Relaxed structures from a DFT study of Ga on As's site at the As core of the 30° Shockley partial in GaAs (F-43m)

They can include metastable forms and reference structures, such as a clean host or a free molecule. Learned potentials proposed many of the starting structures, and made any amorphous part.

The defect in the dipole's cell (As287Ga289), relaxed in r2SCAN:
576
Lattice="21.4436 -19.6645 0.9696 20.3312 19.6645 -0.8532 0 0 16.0337" pbc="T T T"
As 12.498 9.423 -0.364
Ga 28.72 10.212 -0.28
As 17.182 6.126 -0.187
As 24.145 6.117 -0.151
Ga 19.508 6.937 -0.152
Ga 26.453 6.929 -0.203
As 19.489 9.392 -0.163
As 26.423 9.379 -0.204
Ga 14.834 10.223 -0.234
Ga 21.809 10.208 -0.156
As 14.863 12.682 -0.206
Ga 17.24 3.671 -0.122
Ga 24.209 3.667 -0.099
As 21.819 12.666 -0.119
Ga 17.196 13.49 -0.131
Ga 24.132 13.488 -0.147
As 24.178 15.946 -0.073
As 17.264 15.945 -0.045
Ga 19.598 16.778 -0.017
As 12.779 -0.491 0.103
Ga 26.857 -2.856 0.234
Ga 12.937 -2.965 0.292
As 31.646 -3.58 0.393
Ga 10.739 -6.351 0.499
Ga 31.625 -6.06 0.493
As 10.736 -3.964 0.51
As 8.393 -7.023 0.607
Ga 6.152 -2.872 0.716
As 6.232 -0.389 0.828
Ga 34.005 -2.807 0.861
Ga 3.962 0.444 0.948
As 41.237 -0.423 1.1
Ga 38.945 0.411 1.162
As 4.226 2.891 1.208
As 34.168 -0.367 1.282
Ga 6.571 3.723 1.3
As 6.633 6.175 1.378
Ga 34.491 3.739 1.507
As 34.529 6.179 1.539
Ga 8.981 6.948 1.556
Ga 11.33 10.265 1.615
As 11.397 2.798 1.674
As 32.19 2.989 1.676
As 13.679 6.131 1.717
Ga 29.906 6.986 1.675
As 29.891 9.422 1.7
Ga 13.708 3.672 1.798
As 27.618 6.128 1.792
Ga 16.009 6.945 1.804
As 16.001 9.402 1.783
As 22.959 9.384 1.845
Ga 18.328 10.213 1.838
Ga 25.269 10.196 1.808
As 25.264 12.647 1.841
As 9.517 -0.665 1.908
As 18.412 2.852 1.904
As 25.374 2.853 1.909
Ga 20.731 3.665 1.916
Ga 27.674 3.674 1.85
As 20.67 6.118 1.86
Ga 22.985 6.931 1.853
As 18.348 12.67 1.875
Ga 20.67 13.489 1.895
As 23.206 -0.42 2.041
As 30.041 -0.407 1.953
Ga 18.521 0.402 2.037
Ga 25.51 0.402 2.005
As 20.728 15.946 1.978
Ga 23.049 16.778 1.958
As 16.199 -0.424 2.07
Ga 11.668 0.374 2.122
As 18.737 -16.79 2.21
Ga 21.048 -15.957 2.177
As 21.036 -3.686 2.185
Ga 16.388 -2.876 2.208
Ga 23.348 -2.87 2.187
As 21.109 -13.502 2.252
Ga 16.499 -12.675 2.314
Ga 23.428 -12.68 2.262
As 16.502 -10.226 2.337
As 23.45 -10.224 2.288
Ga 18.809 -9.409 2.291
Ga 25.773 -9.405 2.331
As 18.787 -6.956 2.272
As 25.766 -6.949 2.304
Ga 21.097 -6.139 2.255
As 14.102 -3.713 2.308
As 28.051 -3.674 2.282
Ga 30.373 -2.818 2.319
Ga 14.149 -6.17 2.356
Ga 28.092 -6.128 2.375
Ga 32.172 0.649 2.378
As 30.45 -10.242 2.481
Ga 11.883 -9.473 2.48
As 11.87 -7.04 2.518
As 32.797 -6.925 2.533
Ga 9.568 -3.031 2.461
Ga 7.235 -6.205 2.623
As 7.253 -3.763 2.684
Ga 35.141 -6.146 2.757
As 35.198 -3.69 2.843
Ga 7.494 0.398 2.815
Ga 37.557 -2.89 2.938
As 2.87 -0.421 2.963
Ga 0.576 0.419 3.028
As 37.799 -0.438 3.148
Ga 35.515 0.362 3.247
As 7.783 2.829 3.272
As 35.621 2.849 3.461
Ga 10.152 3.594 3.602
As 10.158 6.081 3.59
Ga 33.382 6.97 3.567
As 12.494 9.412 3.646
Ga 31.082 3.839 3.691
As 31.049 6.253 3.683
Ga 12.486 6.938 3.696
Ga 28.736 10.215 3.724
As 14.912 2.851 3.837
As 28.837 2.858 3.842
As 17.183 6.125 3.823
Ga 26.46 6.942 3.802
As 19.489 9.392 3.845
As 26.43 9.393 3.801
Ga 14.828 10.224 3.775
As 14.852 12.686 3.806
As 21.905 2.852 3.929
Ga 17.237 3.672 3.89
Ga 24.21 3.667 3.906
As 24.153 6.121 3.854
Ga 19.506 6.938 3.858
Ga 21.807 10.208 3.853
As 21.82 12.665 3.888
Ga 17.187 13.489 3.882
Ga 24.134 13.484 3.863
As 24.184 15.943 3.939
As 19.731 -0.418 4.038
Ga 22.034 0.401 4.027
Ga 28.908 0.379 3.978
As 17.246 15.944 3.975
Ga 19.576 16.775 3.996
As 26.62 -0.421 4.053
Ga 15.041 0.405 4.083
As 22.19 -16.783 4.175
Ga 17.582 -15.968 4.232
Ga 24.515 -15.949 4.189
As 17.567 -3.691 4.209
As 24.526 -3.688 4.215
Ga 19.867 -2.869 4.177
Ga 26.845 -2.863 4.25
As 12.737 -0.445 4.2
As 17.642 -13.51 4.3
As 24.586 -13.492 4.269
Ga 19.951 -12.685 4.264
Ga 26.912 -12.664 4.339
As 19.966 -10.228 4.291
Ga 22.28 -9.409 4.288
As 15.327 -6.972 4.342
As 22.264 -6.954 4.268
Ga 17.626 -6.145 4.277
Ga 24.583 -6.14 4.292
Ga 12.933 -2.896 4.309
As 13.056 -10.264 4.449
As 26.948 -10.206 4.353
Ga 15.349 -9.421 4.354
As 29.299 -6.923 4.406
As 31.663 -3.578 4.399
Ga 29.284 -9.394 4.458
Ga 10.682 -6.176 4.506
Ga 31.631 -6.059 4.499
As 10.649 -3.71 4.53
As 8.386 -7.003 4.611
Ga 6.172 -2.908 4.732
Ga 34.047 -2.844 4.855
As 6.384 -0.44 4.853
Ga 32.256 0.643 4.862
Ga 4.079 0.419 4.955
As 41.174 -0.424 5.126
Ga 38.881 0.412 5.201
As 4.246 2.878 5.208
As 34.384 -0.433 5.277
Ga 6.592 3.687 5.265
As 6.642 6.149 5.367
Ga 34.514 3.739 5.487
As 34.54 6.176 5.548
As 32.228 2.968 5.64
Ga 8.982 6.94 5.553
Ga 11.328 10.264 5.622
As 11.374 2.784 5.702
As 13.671 6.116 5.728
Ga 29.902 6.997 5.713
As 29.89 9.433 5.72
Ga 13.71 3.651 5.806
Ga 27.665 3.68 5.828
As 27.613 6.134 5.801
Ga 16.004 6.938 5.811
As 15.997 9.396 5.789
Ga 18.326 10.208 5.846
Ga 25.271 10.194 5.818
As 30.238 -0.351 5.947
As 18.43 2.857 5.909
As 25.367 2.854 5.918
Ga 20.74 3.671 5.923
As 20.678 6.123 5.867
Ga 22.991 6.934 5.858
As 22.96 9.385 5.852
As 25.261 12.643 5.855
As 18.347 12.664 5.881
Ga 20.668 13.485 5.901
As 16.302 -0.424 6.047
Ga 18.586 0.408 6.033
Ga 25.469 0.402 6.04
As 20.724 15.941 5.98
Ga 23.039 16.779 5.959
As 23.175 -0.421 6.062
As 18.721 -16.79 6.222
Ga 21.035 -15.957 6.189
As 21.033 -3.685 6.197
Ga 16.408 -2.877 6.207
Ga 23.343 -2.869 6.198
As 21.103 -13.501 6.261
Ga 16.506 -12.674 6.32
Ga 23.42 -12.673 6.271
As 16.506 -10.225 6.349
As 23.449 -10.217 6.297
Ga 18.812 -9.407 6.301
Ga 25.772 -9.395 6.343
As 18.786 -6.954 6.284
As 25.772 -6.938 6.313
Ga 14.163 -6.173 6.35
Ga 21.096 -6.138 6.265
As 14.123 -3.72 6.287
As 28.072 -3.653 6.286
Ga 30.401 -2.782 6.317
Ga 11.614 0.377 6.257
Ga 28.102 -6.112 6.381
As 30.449 -10.249 6.486
Ga 11.881 -9.466 6.451
As 11.874 -7.029 6.452
As 32.793 -6.926 6.544
Ga 7.233 -6.22 6.641
Ga 9.53 -3.027 6.633
As 7.229 -3.78 6.726
Ga 35.135 -6.144 6.777
As 35.184 -3.687 6.88
As 2.868 -0.417 6.928
Ga 37.539 -2.879 6.961
Ga 0.584 0.421 7.001
Ga 7.348 0.432 6.961
As 37.721 -0.421 7.204
As 9.513 -0.627 7.254
Ga 35.422 0.437 7.337
As 7.753 2.856 7.289
As 35.605 2.893 7.484
Ga 10.14 3.61 7.617
As 10.15 6.091 7.598
Ga 33.376 6.974 7.569
Ga 31.084 3.72 7.677
As 31.069 6.171 7.68
Ga 12.484 6.941 7.7
As 12.494 9.414 7.652
Ga 28.726 10.219 7.736
As 14.941 2.854 7.841
As 28.808 2.882 7.84
As 17.192 6.135 7.829
Ga 26.456 6.934 7.814
As 26.427 9.385 7.812
Ga 14.831 10.219 7.782
As 14.861 12.679 7.812
Ga 28.992 0.439 7.911
As 21.905 2.852 7.942
Ga 17.254 3.684 7.891
Ga 24.212 3.67 7.918
As 24.148 6.121 7.865
Ga 19.514 6.943 7.864
As 19.491 9.396 7.854
Ga 21.808 10.208 7.862
As 21.812 12.662 7.899
Ga 17.195 13.488 7.888
Ga 24.123 13.477 7.873
As 24.148 15.932 7.949
As 26.687 -0.407 8.029
As 17.263 15.943 7.976
Ga 19.596 16.777 8.006
As 12.966 -0.462 8.137
As 19.721 -0.417 8.071
Ga 15.207 0.414 8.05
Ga 22.02 0.4 8.057
As 22.193 -16.782 8.175
Ga 17.582 -15.964 8.249
Ga 24.52 -15.949 8.184
As 17.564 -3.691 8.222
As 24.533 -3.677 8.221
Ga 19.864 -2.868 8.19
Ga 26.855 -2.854 8.25
As 17.641 -13.506 8.312
As 24.585 -13.494 8.269
Ga 19.95 -12.683 8.276
Ga 26.917 -12.683 8.332
As 19.969 -10.227 8.301
Ga 22.282 -9.405 8.298
As 22.268 -6.95 8.276
Ga 17.621 -6.145 8.288
Ga 24.586 -6.13 8.298
Ga 12.988 -2.926 8.302
As 13.036 -10.245 8.449
As 26.948 -10.219 8.355
Ga 15.34 -9.423 8.362
As 15.318 -6.971 8.352
As 29.293 -6.926 8.414
As 31.646 -3.58 8.41
Ga 29.28 -9.398 8.461
Ga 10.736 -6.319 8.494
Ga 31.624 -6.06 8.509
As 10.763 -3.908 8.502
As 8.396 -7.012 8.622
Ga 6.112 -2.903 8.75
Ga 34.005 -2.807 8.878
As 6.148 -0.427 8.893
Ga 3.911 0.445 8.992
As 41.234 -0.424 9.127
Ga 38.943 0.409 9.185
As 4.22 2.89 9.221
As 34.169 -0.368 9.299
Ga 6.579 3.697 9.281
As 6.632 6.156 9.381
Ga 34.492 3.737 9.525
As 34.53 6.177 9.556
Ga 8.974 6.949 9.559
Ga 11.328 10.264 9.628
As 11.42 2.819 9.683
As 32.19 2.989 9.693
As 13.687 6.138 9.73
Ga 29.908 6.988 9.691
As 29.893 9.426 9.716
As 9.586 -0.629 9.784
Ga 13.734 3.683 9.799
As 27.619 6.13 9.81
Ga 16.015 6.951 9.817
As 16.004 9.407 9.8
Ga 25.275 10.202 9.826
As 18.425 2.858 9.921
As 25.375 2.855 9.927
Ga 20.739 3.673 9.934
Ga 27.674 3.675 9.868
As 20.677 6.124 9.877
Ga 22.991 6.937 9.87
As 22.964 9.39 9.862
Ga 18.331 10.216 9.856
As 18.35 12.672 9.894
As 25.272 12.654 9.859
Ga 20.672 13.49 9.916
As 30.039 -0.407 9.969
Ga 25.51 0.403 10.025
As 20.731 15.946 10.003
Ga 23.052 16.779 9.988
As 16.279 -0.421 10.105
As 23.207 -0.418 10.063
Ga 11.765 0.404 10.058
Ga 18.574 0.409 10.075
As 18.733 -16.791 10.228
Ga 21.043 -15.957 10.194
As 21.038 -3.684 10.205
Ga 16.412 -2.875 10.226
Ga 23.349 -2.868 10.206
As 21.107 -13.502 10.269
Ga 16.5 -12.676 10.331
Ga 23.424 -12.679 10.278
As 23.448 -10.222 10.304
Ga 18.811 -9.409 10.308
Ga 25.769 -9.4 10.343
As 18.789 -6.956 10.291
As 25.763 -6.946 10.318
Ga 21.098 -6.138 10.273
As 14.126 -3.715 10.316
As 28.049 -3.672 10.298
Ga 30.372 -2.818 10.335
As 16.504 -10.227 10.354
Ga 14.161 -6.172 10.367
Ga 28.09 -6.127 10.39
Ga 9.572 -3.023 10.437
Ga 32.17 0.649 10.393
As 30.446 -10.242 10.492
Ga 11.884 -9.465 10.481
As 11.875 -7.029 10.507
As 32.796 -6.926 10.549
Ga 7.245 -6.199 10.644
As 7.262 -3.752 10.702
Ga 35.14 -6.147 10.774
Ga 7.501 0.412 10.782
As 35.197 -3.691 10.861
Ga 37.555 -2.891 10.958
As 2.858 -0.421 11.008
Ga 0.567 0.421 11.063
As 37.796 -0.438 11.169
Ga 35.512 0.363 11.265
As 7.792 2.84 11.271
As 35.62 2.85 11.48
Ga 10.152 3.625 11.591
As 10.156 6.102 11.594
Ga 33.381 6.977 11.581
Ga 31.083 3.841 11.708
As 31.05 6.254 11.699
Ga 12.488 6.946 11.704
As 12.496 9.418 11.661
Ga 28.738 10.218 11.741
As 17.186 6.129 11.838
Ga 26.462 6.944 11.82
As 26.433 9.395 11.819
Ga 14.83 10.226 11.791
As 14.854 12.688 11.823
As 14.913 2.857 11.85
As 21.907 2.853 11.949
As 28.838 2.859 11.859
Ga 17.245 3.675 11.904
Ga 24.212 3.669 11.925
As 24.154 6.123 11.872
Ga 19.511 6.941 11.873
As 19.494 9.396 11.861
Ga 21.814 10.214 11.87
As 21.832 12.672 11.907
Ga 17.188 13.49 11.901
Ga 24.149 13.495 11.884
Ga 28.909 0.38 11.995
As 17.247 15.945 11.995
As 24.22 15.957 11.96
Ga 19.578 16.776 12.018
As 19.745 -0.419 12.079
As 26.621 -0.42 12.072
Ga 15.072 0.413 12.073
Ga 22.045 0.402 12.059
As 22.188 -16.78 12.191
Ga 24.514 -15.946 12.201
As 17.571 -3.694 12.233
As 24.526 -3.688 12.234
Ga 19.871 -2.871 12.2
As 12.746 -0.45 12.159
Ga 17.581 -15.967 12.25
As 17.641 -13.509 12.318
As 24.584 -13.49 12.284
Ga 19.95 -12.685 12.282
Ga 26.91 -12.66 12.337
As 19.965 -10.228 12.31
Ga 22.28 -9.408 12.306
As 22.263 -6.954 12.286
Ga 17.627 -6.147 12.296
Ga 24.583 -6.14 12.309
Ga 12.941 -2.913 12.306
Ga 26.845 -2.863 12.267
As 26.947 -10.203 12.36
Ga 15.349 -9.421 12.37
As 15.327 -6.972 12.36
As 29.298 -6.922 12.421
As 31.661 -3.577 12.414
As 13.052 -10.255 12.459
Ga 29.283 -9.393 12.47
Ga 10.689 -6.182 12.496
Ga 31.631 -6.058 12.514
As 10.66 -3.722 12.506
As 8.392 -7.001 12.63
Ga 6.22 -2.883 12.774
Ga 34.045 -2.844 12.871
As 6.483 -0.413 12.884
Ga 32.256 0.644 12.877
Ga 4.134 0.422 12.971
As 41.166 -0.424 13.152
Ga 38.875 0.414 13.223
As 4.254 2.885 13.217
As 34.381 -0.433 13.295
Ga 6.585 3.723 13.254
As 6.642 6.177 13.369
Ga 34.512 3.744 13.504
As 34.537 6.183 13.564
Ga 8.985 6.952 13.566
Ga 11.33 10.269 13.637
As 11.354 2.846 13.695
As 32.228 2.969 13.656
As 13.67 6.131 13.743
Ga 29.902 6.998 13.73
As 29.889 9.433 13.737
Ga 13.723 3.669 13.822
Ga 27.666 3.68 13.846
As 27.614 6.134 13.818
Ga 16.009 6.941 13.826
As 15.999 9.4 13.806
Ga 25.276 10.201 13.835
As 18.421 2.855 13.928
As 25.368 2.853 13.936
Ga 20.738 3.669 13.942
As 20.675 6.122 13.884
Ga 22.991 6.935 13.876
As 22.963 9.388 13.87
Ga 18.329 10.21 13.862
As 18.352 12.666 13.897
As 25.277 12.653 13.873
Ga 20.675 13.489 13.917
As 30.239 -0.351 13.964
As 20.738 15.945 13.996
Ga 23.058 16.784 13.975
As 16.26 -0.431 14.07
As 23.181 -0.423 14.089
Ga 11.601 0.447 14.121
Ga 18.566 0.406 14.058
Ga 25.474 0.401 14.062
As 18.722 -16.788 14.241
Ga 21.037 -15.955 14.207
As 21.034 -3.688 14.219
Ga 16.395 -2.887 14.224
Ga 23.345 -2.872 14.218
As 21.104 -13.499 14.279
Ga 16.505 -12.672 14.338
Ga 23.423 -12.672 14.288
As 23.45 -10.217 14.314
Ga 18.81 -9.408 14.32
As 18.785 -6.955 14.305
As 25.774 -6.94 14.329
Ga 21.095 -6.14 14.285
As 14.106 -3.719 14.306
As 28.073 -3.654 14.303
Ga 30.401 -2.782 14.334
As 16.504 -10.223 14.367
Ga 25.775 -9.397 14.358
Ga 14.155 -6.174 14.365
Ga 28.103 -6.114 14.398
As 30.451 -10.24 14.501
Ga 11.88 -9.46 14.464
As 11.866 -7.024 14.465
As 32.793 -6.922 14.56
Ga 9.65 -2.961 14.629
Ga 7.252 -6.192 14.662
As 7.308 -3.75 14.749
Ga 35.136 -6.143 14.793
As 35.183 -3.686 14.896
As 2.893 -0.411 14.933
Ga 37.536 -2.878 14.977
Ga 0.599 0.425 15.013
Ga 7.513 0.581 14.965
As 37.715 -0.419 15.222
As 7.735 2.977 15.307
Ga 9.571 -0.679 15.402
Ga 35.417 0.44 15.354
As 35.604 2.896 15.5
Ga 10.136 3.642 15.645
As 10.158 6.115 15.616
Ga 33.373 6.981 15.587
Ga 31.084 3.721 15.694
As 31.069 6.172 15.697
Ga 12.489 6.953 15.723
Ga 28.995 0.439 15.929
As 14.908 2.851 15.861
As 28.809 2.882 15.857
As 26.692 -0.409 16.048
Ga 15.094 0.406 16.036
As 21.901 2.849 15.959
As 19.704 -0.42 16.09
Ga 22.01 0.398 16.074
As 22.202 -16.78 16.191
Ga 24.531 -15.948 16.202
As 17.552 -3.69 16.242
As 24.537 -3.681 16.24
Ga 19.855 -2.872 16.207
Ga 17.582 -15.962 16.266
As 17.641 -13.505 16.329
As 24.59 -13.493 16.285
Ga 19.951 -12.683 16.293
As 19.969 -10.227 16.318
Ga 22.284 -9.407 16.316
As 22.27 -6.952 16.294
Ga 17.613 -6.145 16.306
Ga 24.589 -6.135 16.316
Ga 26.921 -12.68 16.35
As 26.951 -10.217 16.372
Ga 15.336 -9.419 16.38
As 15.309 -6.967 16.372
As 29.295 -6.926 16.432
As 13.03 -10.237 16.469
Ga 29.284 -9.398 16.481
